Relaxed structures from a DFT study of interstitial H in amorphous In-Ga-Zn oxide (In:Ga:Zn = 2:2:1)

They can include metastable forms and reference structures, such as a clean host or a free molecule. Learned potentials proposed many of the starting structures, and made any amorphous part.

A periodic cell (Ga28HIn28O98Zn14, charge +1), relaxed in r2SCAN:
169
Lattice="12.8371 0 0 0 12.8371 0 0 0 12.8371" pbc="T T T"
O 7.043 9.632 0.007
O 0.299 0.129 0.396
O 6.302 1.447 0.361
O 9.377 1.724 0.496
O 4.699 11.461 0.466
Ga 11.647 11.909 0.522
O 2.597 5.008 0.648
In 5.721 3.486 0.709
Ga 11.186 8.709 0.68
In 8.723 10.866 0.672
O 6.678 6.645 0.811
Ga 1.318 9.925 0.815
Ga 2.585 3.184 1.105
In 1.017 6.375 1.094
O 9.337 4.926 1.169
O 2.06 8.308 1.199
O 9.445 8.953 1.205
O 12.322 10.196 1.25
O 12.528 4.609 1.436
O 3.281 0.737 1.547
O 11.931 7.33 1.623
In 5.5 8.114 1.781
O 2.087 11.259 1.838
O 10.319 12.023 1.755
Ga 1.427 0.347 1.893
Ga 7.772 5.635 1.873
Zn 10.927 5.688 1.92
Ga 3.91 11.206 2.144
O 7.398 11.889 2.076
In 9.259 2.929 2.16
O 7.114 3.887 2.166
O 1.435 2.343 2.326
H 7.013 11.015 2.33
O 4.198 3.422 2.389
O 11.227 2.384 2.623
Ga 12.778 3.329 2.812
O 4.238 6.713 2.842
O 6.988 9.313 2.855
O 4.275 9.509 2.878
In 4.348 1.343 3.221
O 1.214 6.519 3.208
Zn 12.353 10.628 3.221
In 10.888 0.429 3.34
In 2.635 8.12 3.275
In 8.887 8.492 3.257
O 0.245 12.786 3.262
O 7.972 6.637 3.363
Ga 4.149 4.997 3.482
O 8.929 1.17 3.638
Ga 7.429 0.096 3.652
O 6.327 1.641 3.719
O 10.837 9.155 3.673
O 4.687 12.014 3.655
O 10.689 6.117 3.83
In 12.264 7.569 3.949
O 0.803 9.333 3.912
Ga 6.868 3.435 4.104
O 8.757 3.828 4.083
O 5.748 4.854 4.406
In 5.877 10.116 4.442
O 0.035 3.929 4.555
O 11.329 11.602 4.63
O 2.915 4.571 4.765
Zn 6.631 6.525 4.781
Zn 1.242 5.503 4.938
O 7.379 11.56 4.889
O 3.37 1.208 5.005
Ga 9.742 5.172 5.047
O 5.834 8.122 5.35
Ga 10.49 10.059 5.349
In 0.353 0.029 5.395
O 11.239 1.313 5.434
Zn 9.167 2.288 5.397
O 2.759 8.384 5.362
O 8.993 8.834 5.493
Ga 1.277 9.566 5.726
O 0.367 6.971 5.755
O 1.827 11.455 5.804
In 2.633 2.897 5.933
Ga 12.153 2.97 6.007
O 7.01 3.052 5.992
In 3.875 12.259 5.956
O 8.183 5.918 6.062
O 0.879 1.871 6.238
O 10.372 3.799 6.152
Ga 4.313 8.462 6.26
O 12.021 9.423 6.278
O 4.648 10.347 6.282
O 8.71 0.926 6.737
Ga 9.079 7.487 6.718
Ga 10.531 0.194 6.804
O 9.791 11.25 6.778
O 5.813 0.063 6.858
O 10.649 6.516 6.86
Ga 6.015 1.837 6.974
In 7.685 11.804 7.007
O 4.283 2.42 7.406
O 12.361 12.281 7.381
In 7.378 4.533 7.509
In 12.405 7.626 7.533
O 2.433 4.256 7.642
O 1.476 9.561 7.605
O 12.48 3.798 7.708
Zn 11.36 10.497 7.863
Zn 1.452 11.514 7.986
O 4.167 8.129 8.063
O 6.734 10.198 8.057
In 10.759 4.816 8.182
O 5.548 5.311 8.178
O 3.383 12.189 8.181
O 10.788 1.305 8.324
Ga 4.15 4.131 8.272
O 6.803 2.556 8.527
O 8.699 7.758 8.462
In 4.695 10.419 8.633
Ga 1.11 3.517 8.747
O 8.973 4.013 8.73
Ga 2.424 8.456 8.739
In 8.809 1.758 8.797
O 1.221 7.126 8.834
O 11.643 8.963 9.042
Ga 7.547 9.017 9.17
O 8.212 12.429 9.16
Ga 11.965 0.188 9.259
In 3.578 1.172 9.326
O 1.57 1.845 9.371
Zn 5.06 6.818 9.446
O 11.579 6.244 9.529
O 10.863 11.513 9.525
O 0.637 11.893 9.81
O 3.13 9.659 9.926
O 4.153 3.398 9.968
In 10.192 7.785 10.171
O 6.356 8.033 10.176
O 1.045 4.54 10.289
Ga 0.451 6.303 10.295
Zn 6.655 12.377 10.265
O 8.796 9.623 10.409
O 5.387 0.994 10.522
In 6.268 2.93 10.512
Ga 9.289 11.427 10.486
O 5.422 10.97 10.552
O 3.72 6.298 10.704
In 12.204 10.203 10.746
Zn 2.351 11.187 10.788
O 11.803 1.107 10.889
O 8.364 1.977 10.858
O 2.86 0.166 11.215
In 0.975 1.11 11.396
In 2.896 4.495 11.408
O 8.948 6.641 11.393
Zn 10.349 2.131 11.618
O 10.791 3.979 11.611
O 11.447 8.486 11.735
Zn 9.05 4.797 11.929
O 1.175 6.878 11.858
O 1.14 10.181 11.874
O 8.085 12.151 11.871
O 6.937 4.213 11.955
Zn 3.046 7.661 11.968
In 7.368 7.758 11.999
O 10.595 11.153 12.052
Ga 5.383 10.139 12.182
O 1.308 2.892 12.417
Zn 12.473 3.833 12.412
In 4.45 0.605 12.534
Ga 7.932 1.07 12.47
O 3.963 2.838 12.603
O 4.589 8.555 12.703

A periodic cell (Ga28HIn28O98Zn14, charge +1), relaxed in HSE06:
169
Lattice="12.8371 0 0 0 12.8371 0 0 0 12.8371" pbc="T T T"
O 6.292 1.428 0.346
O 0.309 0.129 0.393
O 9.355 1.742 0.494
O 4.695 11.464 0.458
Ga 11.663 11.902 0.51
O 2.587 5.016 0.641
In 5.721 3.452 0.719
Ga 11.178 8.707 0.678
In 8.741 10.878 0.657
O 6.699 6.669 0.831
Ga 1.312 9.919 0.802
Ga 2.582 3.202 1.105
In 1.005 6.378 1.099
O 9.337 4.923 1.193
O 2.061 8.304 1.183
O 9.457 8.989 1.231
O 12.322 10.189 1.244
O 12.534 4.61 1.456
O 3.295 0.694 1.581
O 11.924 7.33 1.618
O 10.338 12.042 1.737
In 5.495 8.112 1.792
O 2.081 11.246 1.825
Ga 1.427 0.335 1.894
Ga 7.769 5.63 1.885
Zn 10.931 5.686 1.943
Ga 3.903 11.218 2.136
O 7.427 11.854 2.093
In 9.256 2.921 2.162
O 7.11 3.885 2.163
O 1.436 2.338 2.3
O 4.198 3.421 2.396
H 7.056 10.979 2.354
O 11.22 2.386 2.633
Ga 12.781 3.314 2.812
O 4.23 6.712 2.836
O 6.977 9.304 2.868
O 4.269 9.513 2.861
In 4.357 1.336 3.229
O 1.211 6.541 3.202
Zn 12.334 10.611 3.215
In 10.894 0.426 3.329
In 2.637 8.125 3.261
In 8.879 8.505 3.259
O 0.249 12.801 3.27
O 8.002 6.637 3.368
Ga 4.157 4.998 3.488
O 8.938 1.155 3.634
Ga 7.438 0.087 3.65
O 6.336 1.634 3.695
O 10.834 9.138 3.683
O 4.676 12.004 3.661
O 10.711 6.105 3.85
O 0.802 9.334 3.91
In 12.266 7.571 3.96
Ga 6.862 3.427 4.106
O 8.747 3.808 4.082
O 5.766 4.869 4.386
In 5.856 10.125 4.434
O 0.055 3.919 4.547
O 11.321 11.601 4.61
O 2.926 4.566 4.771
Zn 6.651 6.539 4.784
Zn 1.246 5.506 4.922
O 7.351 11.565 4.897
O 3.438 1.231 5.033
Ga 9.726 5.158 5.027
O 5.824 8.133 5.338
O 2.776 8.408 5.337
Ga 10.488 10.061 5.348
In 0.334 0.022 5.396
O 11.236 1.311 5.443
Zn 9.199 2.276 5.389
O 9.003 8.825 5.493
Ga 1.302 9.583 5.703
O 0.373 6.979 5.751
O 1.829 11.475 5.803
In 2.642 2.896 5.936
Ga 12.165 2.969 5.997
O 6.97 3.059 5.997
In 3.882 12.267 5.968
O 10.393 3.812 6.128
O 8.205 5.914 6.07
O 0.891 1.867 6.2
Ga 4.315 8.471 6.26
O 12.006 9.435 6.278
O 4.642 10.355 6.286
O 8.707 0.937 6.741
Ga 9.1 7.486 6.724
Ga 10.526 0.198 6.817
O 9.78 11.261 6.766
O 5.819 0.066 6.872
O 10.675 6.543 6.9
Ga 6.007 1.838 6.994
In 7.68 11.81 7.007
O 4.277 2.406 7.44
O 12.347 12.287 7.371
In 7.376 4.526 7.504
In 12.42 7.661 7.517
O 2.442 4.24 7.637
O 1.466 9.553 7.574
O 12.476 3.772 7.711
Zn 11.345 10.5 7.862
Zn 1.452 11.509 7.973
O 4.152 8.113 8.051
O 6.726 10.205 8.062
In 10.774 4.827 8.165
O 5.553 5.291 8.187
O 3.388 12.202 8.178
O 10.771 1.282 8.346
Ga 4.152 4.117 8.285
O 6.802 2.564 8.538
O 8.695 7.766 8.457
In 4.698 10.443 8.633
Ga 1.114 3.518 8.742
O 8.992 4.004 8.676
Ga 2.421 8.469 8.718
In 8.8 1.763 8.791
O 1.198 7.161 8.849
O 11.634 8.958 9.042
Ga 7.54 9.017 9.167
O 8.203 12.432 9.155
Ga 11.959 0.174 9.268
In 3.566 1.17 9.333
O 1.576 1.853 9.379
Zn 5.053 6.814 9.448
O 10.857 11.505 9.529
O 11.562 6.218 9.567
O 0.624 11.874 9.783
O 3.119 9.702 9.871
O 4.147 3.404 9.986
In 10.184 7.776 10.162
O 6.365 8.018 10.173
O 1.073 4.557 10.265
Ga 0.442 6.304 10.295
Zn 6.649 12.383 10.27
O 8.796 9.626 10.389
O 5.367 0.995 10.522
In 6.252 2.921 10.514
Ga 9.277 11.424 10.471
O 5.435 10.957 10.552
O 3.731 6.291 10.733
In 12.184 10.189 10.741
O 8.361 1.973 10.846
Zn 2.318 11.195 10.778
O 11.816 1.101 10.892
O 2.843 0.175 11.221
In 0.975 1.135 11.401
In 2.89 4.496 11.409
O 8.933 6.657 11.397
Zn 10.345 2.123 11.61
O 10.792 3.964 11.638
O 11.418 8.49 11.733
O 1.159 6.855 11.869
O 1.113 10.183 11.865
O 8.1 12.16 11.867
O 6.9 4.184 11.965
Zn 9.083 4.828 11.951
Zn 3.062 7.62 12.019
In 7.348 7.759 12
O 10.601 11.157 12.047
Ga 5.403 10.145 12.191
O 1.306 2.91 12.406
Zn 12.47 3.846 12.442
In 4.431 0.603 12.538
Ga 7.927 1.078 12.457
O 3.952 2.822 12.628
O 4.617 8.556 12.714
O 7.07 9.642 12.822

A periodic cell (Ga28HIn28O98Zn14, charge +1), relaxed in r2SCAN:
169
Lattice="12.8371 0 0 0 12.8371 0 0 0 12.8371" pbc="T T T"
O 6.831 9.455 0.099
O 6.201 1.517 0.244
Ga 7.812 0.633 0.374
O 4.681 11.462 0.402
O 0.244 0.103 0.452
Ga 11.559 11.891 0.514
O 9.21 1.752 0.596
O 2.545 5 0.623
Ga 11.172 8.736 0.616
In 5.662 3.53 0.668
O 6.623 6.611 0.69
Ga 1.33 9.936 0.774
Ga 2.5 3.18 1.111
In 1.005 6.404 1.071
In 8.29 10.645 1.144
O 9.304 4.992 1.183
O 2.009 8.326 1.233
O 9.441 8.866 1.196
O 12.326 10.186 1.191
O 12.494 4.658 1.455
O 3.233 0.682 1.574
O 11.925 7.378 1.622
In 5.583 8.161 1.67
Ga 7.692 5.65 1.82
O 10.27 11.999 1.771
Ga 1.365 0.263 1.933
Zn 10.894 5.765 1.908
O 2.089 11.233 1.875
O 7.412 12.414 1.896
Ga 3.948 11.251 2.109
In 9.233 3.039 2.188
O 7.031 3.923 2.165
O 1.375 2.274 2.37
O 4.137 3.445 2.367
O 11.215 2.419 2.533
Ga 12.752 3.357 2.796
O 4.292 6.734 2.785
O 4.414 9.542 2.803
O 7.28 9.474 2.782
Zn 12.361 10.6 3.133
In 4.298 1.395 3.204
O 1.236 6.553 3.192
In 2.712 8.141 3.224
In 10.819 0.515 3.268
O 7.745 6.717 3.264
In 9.04 8.317 3.279
Ga 4.14 5.031 3.449
O 0.088 12.566 3.351
Ga 7.375 0.253 3.614
O 4.751 12.064 3.618
O 8.892 1.345 3.695
O 10.92 9.282 3.688
O 6.242 1.746 3.789
O 10.518 6.356 3.818
In 12.313 7.632 3.918
O 0.839 9.378 3.894
Ga 6.864 3.517 4.124
O 8.735 3.992 4.06
In 6.034 10.206 4.311
O 12.767 4.008 4.514
O 5.673 4.854 4.487
O 10.267 11.745 4.593
H 9.275 11.766 4.593
O 2.874 4.581 4.698
Zn 6.586 6.524 4.805
O 7.506 11.686 4.829
Zn 1.221 5.512 4.897
O 3.255 1.192 4.961
Ga 9.772 5.237 5.091
O 5.902 8.216 5.235
O 2.835 8.449 5.299
In 0.555 0.197 5.412
O 11.384 1.266 5.364
Zn 9.099 2.347 5.448
Ga 10.407 9.994 5.417
O 8.994 8.744 5.454
O 0.367 6.985 5.723
Ga 1.362 9.627 5.665
O 1.916 11.499 5.744
In 2.754 2.964 5.949
In 3.956 12.298 5.919
Ga 12.158 2.994 5.982
O 7.118 3.054 6.004
O 10.371 3.774 6.113
O 8.143 5.923 6.08
Ga 4.408 8.561 6.182
O 11.996 9.451 6.228
O 4.761 10.417 6.206
O 0.95 2.019 6.259
Ga 10.595 0.118 6.721
Ga 9.053 7.456 6.742
O 5.879 0.077 6.824
O 8.794 0.88 6.752
O 10.632 6.467 6.804
O 9.767 11.133 6.922
Ga 6.093 1.846 6.993
In 7.723 11.802 7.081
O 12.38 12.189 7.16
O 4.357 2.446 7.355
In 12.418 7.633 7.493
O 1.472 9.581 7.529
In 7.405 4.518 7.576
O 12.511 3.847 7.668
O 2.506 4.261 7.675
Zn 11.399 10.483 7.877
Zn 1.457 11.539 7.93
O 4.209 8.173 7.979
O 6.759 10.149 8.004
O 3.4 12.228 8.141
In 10.785 4.803 8.192
O 5.573 5.322 8.155
O 10.889 1.253 8.258
Ga 4.219 4.109 8.338
O 6.852 2.533 8.55
O 8.739 7.786 8.475
Ga 2.463 8.484 8.639
In 4.744 10.478 8.593
Ga 1.134 3.514 8.712
O 9.027 3.983 8.732
In 8.894 1.682 8.812
O 1.258 7.157 8.788
O 11.679 8.931 9.019
Ga 7.561 9.036 9.186
Ga 11.895 0.161 9.346
In 3.572 1.188 9.341
O 8.242 12.331 9.255
O 1.555 1.852 9.386
Zn 5.064 6.824 9.392
O 11.626 6.24 9.487
O 10.842 11.469 9.516
O 0.609 11.903 9.724
O 3.139 9.719 9.82
O 4.197 3.311 9.992
O 6.361 8.011 10.147
Ga 0.506 6.3 10.243
In 10.225 7.757 10.161
O 1.072 4.535 10.26
O 5.352 0.887 10.517
O 8.771 9.54 10.509
O 5.521 10.898 10.514
Zn 6.758 12.373 10.471
In 6.447 2.692 10.631
O 3.708 6.244 10.614
Ga 9.317 11.353 10.646
In 12.24 10.174 10.723
Zn 2.34 11.209 10.715
O 8.403 1.824 10.807
O 11.725 1.077 10.964
O 2.785 0.176 11.214
In 0.908 1.125 11.423
In 2.906 4.451 11.381
O 8.991 6.578 11.356
Zn 10.141 2.024 11.692
O 10.695 3.872 11.666
O 11.497 8.429 11.703
O 1.175 6.897 11.825
O 1.188 10.18 11.83
O 6.937 4.202 11.938
Zn 8.979 4.73 11.916
Zn 3.012 7.607 11.861
In 7.433 7.727 11.924
O 10.72 11.089 11.978
Ga 5.26 10.079 12.108
O 8.077 11.987 12.082
In 4.374 0.613 12.521
O 1.203 2.885 12.47
Zn 12.354 3.784 12.469
O 3.869 2.825 12.617
O 4.409 8.566 12.669

A periodic cell (Ga28HIn28O98Zn14, charge +1), relaxed in HSE06:
169
Lattice="12.8371 0 0 0 12.8371 0 0 0 12.8371" pbc="T T T"
O 6.758 9.303 0
O 6.206 1.455 0.333
O 0.324 0.141 0.445
Ga 7.825 0.584 0.388
O 4.728 11.434 0.402
Ga 11.647 11.924 0.529
O 9.252 1.661 0.627
O 2.555 5.047 0.59
Ga 11.135 8.752 0.649
In 5.694 3.486 0.667
O 6.55 6.526 0.732
Ga 1.319 9.942 0.761
In 8.087 10.509 1.042
Ga 2.54 3.245 1.1
In 0.978 6.434 1.069
O 12.337 10.157 1.141
O 9.31 4.983 1.198
O 1.989 8.33 1.218
O 9.423 8.941 1.255
O 12.519 4.7 1.449
O 3.291 0.64 1.612
O 11.886 7.399 1.645
In 5.507 8.118 1.653
Ga 7.695 5.617 1.84
O 2.098 11.236 1.831
O 7.573 12.334 1.91
Ga 1.413 0.286 1.954
Zn 10.896 5.767 1.955
Ga 3.937 11.254 2.094
O 10.704 11.961 2.058
In 9.245 3.013 2.171
O 7.066 3.878 2.152
O 1.425 2.342 2.321
O 4.176 3.453 2.364
O 11.243 2.518 2.536
O 7.16 9.404 2.726
Ga 12.809 3.408 2.788
O 4.261 6.73 2.786
O 4.369 9.531 2.762
Zn 12.097 10.694 3.08
In 4.372 1.384 3.195
O 1.198 6.619 3.187
In 2.689 8.147 3.182
O 7.781 6.686 3.274
In 8.965 8.346 3.292
In 10.974 0.652 3.368
Ga 4.167 5.027 3.45
O 0.238 12.73 3.414
Ga 7.474 0.21 3.617
O 4.766 12.027 3.613
O 8.97 1.321 3.708
O 6.322 1.701 3.748
O 10.791 9.288 3.74
O 10.543 6.347 3.848
In 12.277 7.706 3.949
O 0.683 9.511 3.905
O 8.748 3.961 4.05
Ga 6.892 3.485 4.116
In 5.997 10.208 4.282
O 0.003 4.011 4.515
O 5.716 4.844 4.45
H 9.429 11.863 4.621
O 2.902 4.624 4.708
Zn 6.602 6.528 4.812
O 7.519 11.633 4.816
O 10.397 11.825 4.752
Zn 1.233 5.561 4.879
O 3.371 1.241 4.966
Ga 9.757 5.228 5.071
O 5.851 8.214 5.188
O 2.818 8.534 5.214
O 11.422 1.34 5.412
In 0.601 0.24 5.45
Zn 9.144 2.348 5.468
O 8.887 8.722 5.474
Ga 10.301 9.977 5.477
Ga 1.394 9.719 5.588
O 0.353 7.014 5.711
O 1.972 11.556 5.771
In 2.796 2.993 5.933
In 3.992 12.327 5.924
O 7.127 3.041 5.999
Ga 12.2 3.036 5.988
O 10.401 3.81 6.099
O 8.155 5.906 6.087
Ga 4.373 8.576 6.142
O 4.746 10.422 6.213
O 1.008 2.054 6.277
O 11.83 9.385 6.288
Ga 10.611 0.077 6.7
O 5.907 0.078 6.808
O 8.818 0.863 6.75
Ga 9.045 7.445 6.763
O 10.632 6.493 6.863
Ga 6.107 1.843 6.995
O 9.698 11.094 6.975
In 7.713 11.792 7.082
O 12.367 12.145 7.077
O 4.381 2.443 7.354
O 1.401 9.582 7.442
In 12.39 7.677 7.469
In 7.426 4.494 7.567
O 12.509 3.84 7.689
O 2.538 4.256 7.672
O 4.122 8.121 7.906
Zn 11.365 10.464 7.909
Zn 1.454 11.538 7.907
O 6.725 10.168 8.033
O 5.594 5.284 8.138
O 3.427 12.263 8.142
In 10.795 4.822 8.195
O 10.892 1.185 8.271
Ga 4.24 4.08 8.343
O 6.876 2.512 8.549
O 8.7 7.779 8.489
Ga 2.399 8.503 8.56
In 4.717 10.503 8.569
Ga 1.157 3.518 8.697
O 9.053 3.949 8.688
In 8.915 1.653 8.808
O 1.198 7.184 8.779
O 11.673 8.915 9.073
Ga 7.539 9.042 9.194
Zn 4.987 6.815 9.288
O 8.229 12.333 9.276
Ga 11.892 0.149 9.395
In 3.588 1.187 9.365
O 1.595 1.878 9.408
O 11.561 6.205 9.575
O 10.851 11.454 9.553
O 3.082 9.758 9.706
O 0.607 11.911 9.676
O 4.213 3.29 9.994
O 6.297 7.986 10.078
O 1.091 4.56 10.225
Ga 0.466 6.302 10.229
In 10.174 7.761 10.177
O 8.764 9.565 10.475
O 5.454 10.882 10.507
Zn 6.726 12.329 10.468
O 5.369 0.892 10.553
In 6.483 2.675 10.613
O 3.716 6.2 10.597
Ga 9.301 11.355 10.648
Zn 2.294 11.22 10.682
O 8.432 1.816 10.803
In 12.192 10.164 10.764
O 11.774 1.095 10.982
O 2.801 0.175 11.221
O 8.908 6.566 11.337
In 0.949 1.167 11.43
In 2.899 4.421 11.359
Zn 10.159 2.002 11.71
O 10.708 3.841 11.721
O 11.388 8.469 11.729
O 1.114 6.902 11.818
Zn 2.974 7.525 11.841
O 1.161 10.19 11.809
O 6.935 4.165 11.935
Zn 9.032 4.742 11.931
In 7.209 7.5 11.852
O 10.7 11.211 12.021
Ga 5.197 10.032 12.079
O 8.019 11.934 12.093
O 1.251 2.94 12.428
In 4.385 0.594 12.535
Zn 12.387 3.812 12.48
O 3.895 2.818 12.632
O 4.354 8.518 12.636

A periodic cell (Ga28HIn28O98Zn14, charge +1), relaxed in r2SCAN:
169
Lattice="12.8371 0 0 0 12.8371 0 0 0 12.8371" pbc="T T T"
O 6.825 9.465 0.054
O 6.204 1.53 0.258
O 0.273 0.118 0.425
Ga 7.825 0.669 0.365
O 4.698 11.485 0.36
O 9.248 1.754 0.606
O 2.552 5.058 0.596
O 6.683 6.636 0.649
Ga 11.574 11.928 0.575
In 5.693 3.548 0.673
Ga 11.18 8.773 0.661
Ga 1.325 9.952 0.798
Ga 2.531 3.253 1.085
In 0.962 6.403 1.069
O 9.416 8.895 1.136
In 8.26 10.666 1.114
O 9.338 4.964 1.178
O 1.983 8.317 1.224
O 12.334 10.209 1.27
O 12.484 4.654 1.468
O 3.281 0.698 1.551
In 5.604 8.16 1.621
O 11.894 7.394 1.669
Ga 7.714 5.625 1.777
Ga 1.418 0.363 1.895
O 2.094 11.249 1.857
O 10.3 11.986 1.861
O 7.437 12.433 1.891
Zn 10.893 5.749 1.961
Ga 3.93 11.273 2.048
In 9.301 3.01 2.228
O 7.071 3.913 2.168
O 1.451 2.375 2.338
O 4.192 3.48 2.355
O 11.266 2.386 2.604
O 4.398 9.543 2.74
O 7.234 9.477 2.73
Ga 12.79 3.357 2.823
O 4.338 6.723 2.756
In 4.389 1.411 3.16
O 1.224 6.562 3.194
O 7.737 6.692 3.228
In 2.746 8.079 3.16
In 8.979 8.291 3.166
Zn 12.403 10.696 3.212
O 0.267 12.788 3.286
In 10.902 0.452 3.375
Ga 4.184 5.035 3.471
Ga 7.469 0.23 3.628
O 4.726 12.067 3.561
O 10.753 9.192 3.733
O 8.986 1.281 3.753
O 6.334 1.741 3.767
O 10.545 6.308 3.862
In 12.281 7.635 3.944
O 0.793 9.38 3.987
Ga 6.9 3.525 4.127
O 8.772 3.971 4.088
In 5.944 10.304 4.191
O 5.722 4.883 4.494
O 12.821 4.001 4.554
O 2.901 4.613 4.713
O 11.401 11.563 4.676
O 7.434 11.664 4.829
Zn 1.237 5.545 4.917
Zn 6.708 6.497 4.863
O 3.43 1.276 4.95
Ga 9.824 5.216 5.181
O 3.025 8.431 5.214
O 6.087 8.279 5.255
Ga 10.342 10.164 5.297
In 0.388 0.025 5.424
O 11.327 1.263 5.44
O 8.661 8.764 5.417
Zn 9.108 2.35 5.471
H 7.671 8.764 5.535
Ga 1.673 9.652 5.574
O 0.426 7.075 5.726
O 1.962 11.517 5.747
In 2.703 2.946 5.917
In 3.954 12.377 5.946
Ga 12.189 2.952 5.996
O 7.112 3.106 6.019
O 8.252 6.009 6.12
O 0.945 1.894 6.193
O 10.394 3.71 6.154
Ga 4.564 8.579 6.18
O 4.746 10.456 6.173
O 10.997 8.915 6.53
Ga 9.439 7.611 6.744
O 9.706 11.291 6.704
Ga 10.56 0.185 6.797
O 8.733 0.94 6.806
O 10.736 6.281 6.798
O 5.853 0.124 6.876
Ga 6.093 1.902 7.005
In 7.666 11.854 7.038
O 12.328 12.11 7.328
O 4.34 2.445 7.372
O 1.317 9.5 7.385
In 12.456 7.586 7.534
O 2.507 4.263 7.64
In 7.451 4.596 7.57
O 12.547 3.791 7.68
O 4.216 8.202 7.944
Zn 11.16 10.385 7.91
O 6.777 10.134 7.957
Zn 1.421 11.485 7.972
O 5.576 5.356 8.124
O 3.371 12.244 8.12
O 10.857 1.27 8.313
Ga 4.231 4.125 8.297
In 10.82 4.716 8.254
O 8.884 7.859 8.448
Ga 2.444 8.509 8.542
O 6.841 2.597 8.562
In 4.754 10.519 8.556
Ga 1.174 3.512 8.718
In 8.854 1.702 8.848
O 9.02 3.999 8.786
O 1.327 7.127 8.773
O 11.812 8.949 9.096
Ga 7.614 9.03 9.139
O 8.225 12.323 9.248
Ga 11.887 0.103 9.322
In 3.586 1.204 9.314
O 1.576 1.849 9.377
Zn 5.068 6.833 9.397
O 11.676 6.248 9.457
O 10.777 11.438 9.51
O 3.053 9.82 9.655
O 0.605 11.882 9.786
O 4.213 3.357 9.971
O 6.423 7.988 10.09
O 1.109 4.545 10.249
Ga 0.548 6.304 10.234
In 10.294 7.773 10.18
O 5.357 0.917 10.506
O 8.764 9.54 10.529
O 5.499 10.908 10.481
Zn 6.745 12.39 10.456
In 6.431 2.739 10.627
O 3.709 6.291 10.622
Ga 9.303 11.359 10.682
O 8.376 1.815 10.848
In 12.269 10.202 10.768
Zn 2.349 11.228 10.751
O 11.724 1.059 10.932
O 2.797 0.198 11.203
O 9.044 6.579 11.339
In 0.904 1.137 11.398
In 2.94 4.478 11.362
O 10.724 3.861 11.63
Zn 10.158 2.011 11.679
O 1.143 6.913 11.83
O 11.503 8.471 11.753
O 1.242 10.135 11.847
O 6.961 4.223 11.945
Zn 9.014 4.731 11.905
Zn 2.974 7.614 11.895
In 7.501 7.763 11.884
O 10.747 11.154 12.007
Ga 5.255 10.09 12.081
O 8.069 11.999 12.087
O 1.223 2.903 12.445
In 4.381 0.646 12.497
Zn 12.365 3.777 12.477
O 3.897 2.873 12.603
O 4.39 8.589 12.646
